Relaxed structures: amorphous Ba38B31Si31 oxide

A learned potential made each cell by melting and quenching, and DFT then relaxed it at 0 K.

A cell of the glass, with its volume free (B12Ba15O57Si12), relaxed in r2SCAN+rVV10:
96
Lattice="11.2847 0 0 0 11.2847 0 0 0 11.2847" pbc="T T T"
O 10.819 4.459 0.032
O 3.978 6.291 0.151
Ba 9.537 9.008 0.349
Ba 8.251 5.314 0.425
O 1.436 0.667 0.765
O 4.933 2.289 0.826
O 3.227 9.99 0.883
O 5.489 11.243 0.936
Ba 1.447 6.558 1.057
O 5.424 8.511 1.141
O 9.584 0.323 1.345
O 0.678 9.335 1.305
Si 4.781 6.932 1.392
Si 1.756 10.474 1.426
B 5.461 1.294 1.504
Si 4.725 9.911 1.511
O 8.139 2.916 1.746
O 6.102 6.078 1.831
Ba 10.966 2.736 2.077
O 9.367 7.078 2.151
B 8.954 11.217 2.482
O 3.761 7.115 2.638
O 6.2 1.425 2.684
O 8.618 9.942 2.768
O 2.345 4.171 2.894
Si 7.665 2.165 3.084
O 4.702 10.131 3.095
O 1.856 10.768 3.057
Ba 5.081 4.037 3.167
O 10.004 4.744 3.332
Si 10.107 6.347 3.422
O 8.715 0.936 3.489
O 0.359 6.924 3.488
O 2.825 1.882 3.593
Ba 7.186 7.896 3.561
B 2.259 3.263 3.915
Ba 10.885 9.331 3.95
Si 2.45 0.456 4.214
B 4.518 10.073 4.434
O 7.41 2.963 4.45
O 0.868 3.088 4.491
Ba 2.591 6.306 4.678
O 9.325 6.87 4.801
O 3.63 10.939 5.013
O 3.136 3.696 5.114
O 5.246 9.16 5.134
O 1.235 0.611 5.315
O 5.183 5.559 5.507
Si 0.75 2.133 5.786
Ba 9.299 4.387 5.799
O 7.818 9.496 5.846
O 1.965 8.259 6.288
Ba 7.874 0.896 6.405
O 10.596 2.048 6.427
B 3.04 3.344 6.424
Si 6.312 9.391 6.392
O 11.105 9.454 6.527
O 1.954 2.596 6.861
Si 5.237 4.904 6.937
B 0.908 8.845 6.915
O 6.252 7.953 7.2
O 5.867 10.681 7.189
O 4.021 3.783 7.289
O 6.659 4.145 7.265
O 11.1 5.811 7.599
Ba 9.155 7.8 7.563
B 2.43 7.708 7.667
O 2.18 6.344 7.843
O 3.702 8.2 8.007
B 0.985 5.674 8.216
O 5.055 5.912 8.248
Ba 0.444 0.21 8.315
Si 5.138 7.527 8.331
O 1.306 8.631 8.314
O 8.725 3.318 8.435
O 6.465 1.83 8.626
O 9.309 1.018 8.747
Si 7.05 3.323 8.656
B 9.632 2.318 8.766
O 10.876 2.674 9.274
O 1.294 4.732 9.252
O 10.627 9.425 9.307
B 0.28 8.462 9.418
Ba 4.771 10.99 9.37
O 5.62 8.277 9.67
O 2.482 0.908 9.887
O 6.708 4.061 10.017
O 7.908 7.592 9.997
B 6.988 8.594 10.018
Si 0.403 3.752 10.192
Ba 4.068 4.062 10.248
O 0.36 7.436 10.218
O 7.235 9.903 10.278
Ba 7.782 1.082 10.929
B 1.872 1.418 10.948
O 1.501 2.788 11.013

A cell of the glass, with its volume free (B12Ba15O59Si13), relaxed in r2SCAN+rVV10:
99
Lattice="11.5497 0 0 0 11.5497 0 0 0 11.5497" pbc="T T T"
O 4.558 1.309 0.081
Si 1.593 3.231 0.129
O 11.504 3.357 0.104
O 6.249 3.047 0.309
Si 7.816 10.207 0.361
O 1.254 6.835 0.593
O 9.487 10.161 0.748
O 11.309 8.66 0.758
O 9.053 7.738 0.902
B 0.988 8.14 0.998
O 11.252 0.203 1.063
B 9.978 8.777 1.307
Si 3.696 8.74 1.392
Ba 2.384 0.328 1.52
Ba 8.074 4.761 1.476
O 1.997 8.897 1.517
O 4.227 10.241 1.523
O 1.926 2.893 1.631
B 10.085 11.33 1.568
O 7.068 9.92 1.727
O 4.092 5.261 1.816
O 6.369 6.603 1.923
Ba 6.197 0.759 2.137
O 9.347 0.249 2.568
Ba 10.801 2.443 2.627
Si 4.931 6.361 2.589
O 10.638 5.098 2.688
O 4.093 7.801 2.696
O 9.996 8.997 2.751
Ba 1.919 5.029 3.068
B 10.636 6.176 3.406
O 0.247 7.097 3.497
O 4.047 1.722 3.603
O 8.561 3.165 3.573
Ba 7.239 8.321 3.569
O 5.992 3.139 3.671
B 4.665 2.861 3.933
Si 10.682 8.234 4.005
O 5.199 6.08 4.207
O 9.642 6.879 4.153
Si 7.373 2.69 4.525
O 3.955 3.798 4.741
O 7.314 1.114 4.816
O 0.188 1.084 4.852
O 0.754 3.405 4.931
O 11.123 9.205 5.151
Ba 9.441 11.353 5.292
B 0.149 2.305 5.433
Si 4.325 5.31 5.353
O 5.625 9.438 5.443
O 2.911 6.024 5.604
Ba 2.847 1.482 5.889
O 7.313 3.557 5.929
Ba 2.091 8.51 5.899
O 3.611 10.628 6.213
B 4.836 10.205 6.358
O 7.847 9.106 6.456
B 6.623 9.555 6.488
O 5.291 5.155 6.645
O 11.088 2.432 6.71
Si 6.364 4.02 7.152
Ba 1.017 4.856 7.187
O 11.264 6.982 7.334
O 5.814 10.293 7.418
O 5.492 2.665 7.635
O 2.994 3.494 7.912
Si 11.093 1.835 8.222
Ba 8.48 6.896 8.186
B 11.33 7.931 8.287
O 0.988 1.041 8.449
O 7.192 4.575 8.382
O 3.444 8.369 8.437
O 1.071 8.59 8.495
O 9.883 0.883 8.583
Si 4.166 2.714 8.627
O 3.637 1.13 8.75
B 2.279 7.952 8.87
O 10.312 8.384 9.04
O 11.119 3.248 9.06
Si 2.217 0.893 9.561
Ba 7.692 2.143 9.647
O 2.094 6.73 9.579
O 4.702 3.18 10.086
Ba 4.761 10.187 10.137
Ba 11.115 10.494 10.115
O 11.358 5.525 10.232
O 2.195 11.043 10.301
Si 10.665 4.033 10.431
O 1.976 2.084 10.625
O 9.14 3.92 10.757
Si 1.287 5.999 10.764
O 7.718 6.575 10.791
Ba 5.102 5.791 10.887
O 7.703 8.938 10.86
O 2.152 4.659 11.104
O 7.452 0.009 11.162
B 5.152 2.462 11.305
B 8.152 7.691 11.362
O 4.096 8.066 11.546

A cell of the glass, with its volume free (B12Ba15O57Si12), relaxed in r2SCAN+rVV10:
96
Lattice="11.4595 0 0 0 11.4595 0 0 0 11.4595" pbc="T T T"
Si 5.435 1.242 0.519
Ba 5.347 4.756 0.525
B 0.126 8.498 0.529
O 5.218 11.092 0.672
O 8.443 3.682 1.029
Ba 8.861 10.482 1.048
B 2.691 2.031 1.122
O 4.152 2.038 1.15
O 3.329 6.285 1.129
Ba 9.011 6.436 1.056
O 2.644 11.022 1.11
O 6.808 1.623 1.294
O 7.224 8.52 1.303
O 4.103 8.877 1.485
Si 4.013 10.513 1.734
O 0.697 8.448 1.82
Si 7.505 2.927 2.115
O 5.624 6.924 2.091
Si 4.023 7.36 2.053
O 2.045 2.155 2.277
Ba 11.095 3.188 2.335
B 6.514 8.097 2.362
O 6.26 3.75 2.71
O 9.906 8.494 2.654
B 11.213 7.966 2.822
O 10.405 0.752 2.877
O 11.19 6.438 2.893
Ba 1.124 10.84 3.163
O 8.435 2.359 3.33
O 4.185 10.923 3.263
O 8.038 11.168 3.502
O 3.516 7.398 3.624
O 6.496 8.448 3.647
Si 9.053 0.897 3.766
O 8.919 5.408 3.764
Ba 4.169 2.111 4.049
O 2.378 5.345 4.182
Si 10.379 5.837 4.176
O 0.378 8.41 4.181
Ba 6.48 5.677 4.538
B 2.896 6.565 4.502
O 11.326 4.569 4.696
Ba 8.564 9.134 4.871
Si 1.43 4.425 5.2
O 1.846 2.916 5.253
O 9.458 0.994 5.373
O 10.433 6.933 5.41
B 11.42 7.914 5.362
Ba 4.673 9.587 5.594
O 1.529 10.695 5.698
O 2.931 6.994 5.825
O 5.415 3.827 5.953
O 4.27 0.609 6.114
O 6.62 7.572 6.251
O 7.193 1.94 6.411
O 0.377 8.372 6.575
O 1.54 5.22 6.653
Si 8.611 1.215 6.775
B 2.27 6.353 6.867
Si 1.234 9.775 6.945
Si 6.069 2.901 7.035
Ba 0.569 1.487 7.129
B 3.876 0.983 7.323
O 8.255 11.171 7.294
B 7.207 7.658 7.433
O 8.211 8.662 7.611
O 2.64 9.166 7.612
O 9.491 2.064 7.772
O 4.837 2.029 7.881
O 2.866 0.753 8.134
O 2.369 6.841 8.136
O 0.329 10.409 8.105
O 5.982 9.947 8.17
Si 7.562 10.082 8.314
O 6.907 6.877 8.53
O 6.495 3.469 8.564
B 2.742 8.156 8.562
Ba 10.344 8.455 9.154
Si 5.119 2.846 9.333
O 8.963 6.031 9.555
B 7.643 6.347 9.623
O 0.302 1.919 9.787
O 3.06 8.325 9.831
O 8.133 10.05 9.826
Ba 9.352 3.406 9.879
O 4.109 3.912 9.873
Ba 1.84 11.03 10.186
O 5.615 1.732 10.43
Ba 5.653 8.683 10.505
Ba 1.857 5.777 10.653
B 0.875 2.593 10.797
O 6.922 6.267 10.778
O 2.12 2.099 11.318
O 0.318 3.73 11.346
O 11.328 7.309 11.326
O 11.231 9.691 11.422

A cell of the glass, with its volume free (B12Ba15O57Si12), relaxed in r2SCAN+rVV10:
96
Lattice="11.3841 0 0 0 11.3841 0 0 0 11.3841" pbc="T T T"
O 4.191 1.861 0.199
O 10.259 3.418 0.199
O 1.459 2.031 0.271
Si 2.877 2.839 0.317
O 2.019 7.476 0.581
O 0.921 10.581 0.677
O 9.625 0.89 0.811
Ba 9.71 9.665 0.778
O 6.713 2.609 0.927
O 3.392 10.34 1.125
O 8.148 5.92 1.34
B 2.039 10.828 1.278
Ba 0.421 5.255 1.488
O 2.9 3.786 1.604
O 5.51 7.696 1.683
O 7.224 9.375 1.682
Ba 5.584 5.014 1.91
B 3.718 11.348 2.089
B 6.636 8.273 2.183
O 2.328 0.363 2.368
Ba 11.216 1.642 2.615
O 4.786 0.412 2.652
Ba 7.415 0.581 2.687
O 9.99 7.164 2.731
Si 8.467 6.489 2.788
Ba 3.177 8.021 2.799
O 7.322 7.552 3.275
O 9.982 10.857 3.251
O 8.52 2.853 3.481
B 9.081 4.034 3.602
O 10.498 4.159 3.583
O 0.237 9.145 3.563
O 8.388 5.24 3.856
Si 11.044 7.654 3.917
O 0.926 6.692 3.965
B 10.971 10.341 3.951
Ba 3.338 2.362 4.072
O 5.44 3.835 4.175
O 4.428 6.034 4.275
O 4.799 9.428 4.404
O 0.965 3.236 4.72
B 11.057 3.637 4.828
B 5.085 4.974 4.815
B 4.515 10.565 4.886
O 0.182 11.036 5.013
O 10.072 7.839 5.212
O 4.085 0.231 5.431
O 7.309 0.432 5.362
O 10.236 3.443 5.871
Ba 7.634 2.877 6
Ba 6.118 7.786 6.003
O 5.463 5.058 6.201
Ba 2.157 6.072 6.31
B 0.608 10.62 6.277
O 8.764 9.87 6.404
O 3.228 3.582 6.466
Si 9.907 8.753 6.553
Si 7.495 10.924 6.677
O 11.365 9.455 6.829
O 1.473 11.285 7.019
Si 4.63 3.958 7.158
O 3.822 7.879 7.217
O 6.241 10.063 7.184
Ba 0.827 2.508 7.389
O 5.539 2.742 7.589
O 9.514 7.688 7.678
O 7.871 0.63 7.904
Ba 4.245 0.392 8.029
O 0.668 5.012 8.1
O 4.266 5 8.394
B 3.49 8.303 8.443
O 2.402 7.552 9.115
O 3.896 9.382 9.147
B 0.224 5.539 9.222
Si 9.538 7.422 9.307
O 10.267 5.907 9.447
Ba 1.109 9.953 9.428
Si 7.717 0.711 9.542
O 2.088 1.044 9.554
O 8.03 7.232 9.825
O 8.703 1.987 9.927
Si 4.11 4.646 9.937
O 6.191 1.29 9.97
O 10.489 8.484 10.02
O 11.194 1.384 10.061
O 2.891 3.645 10.259
O 1.073 5.748 10.338
O 7.949 10.719 10.279
B 1.159 1.454 10.401
O 5.457 3.913 10.523
Ba 8.194 4.68 10.572
Si 2.325 6.795 10.569
Ba 6.106 8.917 10.616
O 3.821 6.038 10.729
Si 9.939 1.937 11.036
Si 5.698 2.33 11.141

A cell of the glass, with its volume free (B12Ba15O57Si12), relaxed in r2SCAN+rVV10:
96
Lattice="11.3571 0 0 0 11.3571 0 0 0 11.3571" pbc="T T T"
O 1.485 2.443 0.104
Ba 7.174 6.493 0.152
O 7.819 9.165 0.192
O 0.367 4.466 0.284
Ba 2.896 6.203 0.413
O 9.594 5.521 0.491
O 11.08 9.698 0.616
B 0.952 9.296 0.854
O 8.066 2.576 0.968
O 6.931 0.127 1.129
O 5.388 2.196 1.074
Ba 4.115 10.633 1.118
Ba 10.824 1.013 1.211
B 2.337 2.254 1.164
O 5.168 4.864 1.195
O 4.652 8.049 1.35
O 3.07 3.396 1.515
Si 6.885 1.686 1.609
O 2.451 1.052 1.716
Si 4.671 3.507 1.821
O 0.715 6.748 1.875
O 1.504 9.297 2.164
Ba 8.984 9.176 2.598
O 7.798 6.722 2.851
Si 1.369 7.789 2.865
Si 4.342 8.107 2.92
Ba 10.194 4.929 2.966
O 9.271 0.442 3.162
O 6.787 1.906 3.228
O 2.896 7.288 3.236
O 0.354 2.563 3.337
O 4.795 3.209 3.442
O 4.147 9.611 3.481
O 5.311 7.199 3.862
B 5.819 2.472 4.053
Si 6.824 6.537 4.11
Ba 2.143 0.557 4.209
O 0.447 8.005 4.159
B 9.149 1.082 4.322
O 7.114 9.52 4.37
B 11.144 2.322 4.549
O 9.695 2.356 4.61
O 6.561 5.107 4.779
O 10.381 9.881 5.077
Ba 3.763 5.365 5.2
O 9.786 5.936 5.305
O 5.767 2.199 5.369
B 7.536 8.799 5.391
O 8.604 0.444 5.468
O 7.328 7.434 5.462
Si 0.341 8.952 5.487
O 0.502 1.965 5.656
O 1.08 5.635 5.835
O 1.622 9.848 5.76
Ba 4.674 9.598 5.964
O 3.742 0.715 6.249
Si 11.029 6.302 6.239
Si 9.305 10.495 6.151
O 8.169 9.363 6.519
O 11.187 7.908 6.622
Si 4.675 1.982 6.652
O 3.815 3.341 6.926
Ba 7.853 5.46 7.032
O 4.395 7.119 7.021
O 10 10.927 7.507
Ba 1.223 3.859 7.6
O 10.576 5.678 7.738
Ba 1.106 0.363 7.759
O 5.611 1.711 7.941
Ba 8.167 1.526 7.985
O 10.625 2.539 8.491
Si 4.56 7.216 8.6
O 1.135 9.403 8.798
O 5.404 8.667 8.901
B 10.144 6.192 8.977
O 8.949 6.762 9.119
O 5.288 6.023 9.379
O 3.097 7.535 9.372
Ba 9.954 9.346 9.565
B 4.961 9.728 9.626
B 10.553 1.9 9.679
Ba 4.91 3.461 9.681
Si 2.331 8.956 9.682
O 3.605 10.057 9.676
O 11.162 0.743 9.985
O 11.087 6.006 9.989
O 8.228 0.036 10.095
O 7.538 3.347 10.065
O 2.216 4.2 10.056
O 5.764 10.51 10.396
O 9.725 2.495 10.71
B 8.414 2.858 10.943
B 1.349 3.756 10.968
Si 7.291 10.599 11.085
B 10.731 5.38 11.19
O 1.938 8.875 11.28

A cell of the glass, with its volume free (B14Ba15O60Si12), relaxed in r2SCAN+rVV10:
101
Lattice="11.5042 0 0 0 11.5042 0 0 0 11.5042" pbc="T T T"
O 8.346 5.378 0.038
O 0.533 11.37 0.019
Ba 5.634 5.165 0.176
O 1.688 7.691 0.285
O 4.536 9.764 0.433
B 1.222 6.458 0.489
B 0.265 1.072 0.576
B 4.11 1.69 0.84
O 5.878 7.508 1.202
O 5.349 1.133 1.288
O 2.94 1.284 1.28
O 0.397 6.169 1.602
Si 5.146 8.848 1.597
Ba 1.936 10.389 1.866
O 0.158 1.119 1.996
Ba 1.446 3.548 1.968
Ba 8.382 6.951 2.088
O 10.828 8.628 2.142
O 6.311 3.29 2.46
O 6.228 9.794 2.486
Si 6.06 1.691 2.613
O 3.872 8.613 2.649
O 7.521 0.997 2.719
O 3.162 5.944 2.692
Si 0.062 7.322 2.729
B 3.933 4.995 3.442
Si 3.052 7.423 3.354
O 1.5 7.899 3.385
O 5.269 5.356 3.522
Si 11.44 1.072 3.618
B 6.969 9.427 3.567
O 9.934 0.348 3.703
Si 6.473 4.285 3.787
O 10.671 6.637 3.849
Si 8.352 0.338 3.922
O 5.155 1.404 3.949
O 3.361 3.906 3.918
O 7.868 5.003 3.873
O 7.974 10.251 4.018
O 6.826 8.192 4.135
O 0.087 2.577 4.161
O 0.919 11.413 4.181
O 3.624 7.311 4.847
Ba 10.561 9.263 4.987
B 5.118 2.295 5.053
O 6.071 3.329 5.062
B 7.355 7.615 5.325
O 8.095 1.064 5.364
Ba 9.931 4.718 5.42
O 8.619 7.65 5.688
Ba 2.939 11.389 5.795
O 4.381 2.034 6.13
O 6.349 7.102 6.125
B 9.075 0.469 6.246
Ba 2.274 3.775 6.439
Si 3.744 7.737 6.383
O 10.198 1.261 6.458
O 4.516 9.144 6.598
O 0.49 5.822 6.653
O 8.919 10.748 6.685
B 5.744 6.196 6.938
O 2.239 7.904 6.938
O 0.237 10.602 7.086
O 1.272 1.491 7.235
O 4.398 6.442 7.168
Si 11.405 0.699 7.432
O 6.378 5.129 7.471
Si 0.954 7.03 7.566
O 11.411 8.333 7.661
Ba 6.726 2.257 7.794
O 8.577 4.33 7.862
B 4.757 9.94 7.85
B 0.513 9.587 8.034
O 3.769 10.794 8.13
B 7.621 5.208 8.164
Ba 8.252 8.759 8.167
O 5.828 9.614 8.601
O 10.823 0.83 8.938
O 1.531 6.558 9
O 2.035 3.904 9.058
O 7.644 6.223 9.108
O 1.207 9.754 9.132
B 9.487 0.448 9.409
O 8.574 1.438 9.503
O 9.247 10.655 9.727
Ba 2.273 1.083 9.764
O 5.109 1.209 9.818
Si 2.288 5.295 9.808
O 5.996 3.432 9.897
Ba 10.326 3.726 9.912
O 10.21 6.398 9.888
Ba 3.428 8.417 9.956
O 3.747 5.846 10.142
B 5.189 2.463 10.323
Si 8.703 6.497 10.424
Ba 6.729 10.994 10.835
O 8.378 8.011 10.915
Ba 10.878 8.975 10.941
O 1.437 5.292 11.259
O 0.278 2.267 11.448
O 4.253 2.736 11.426
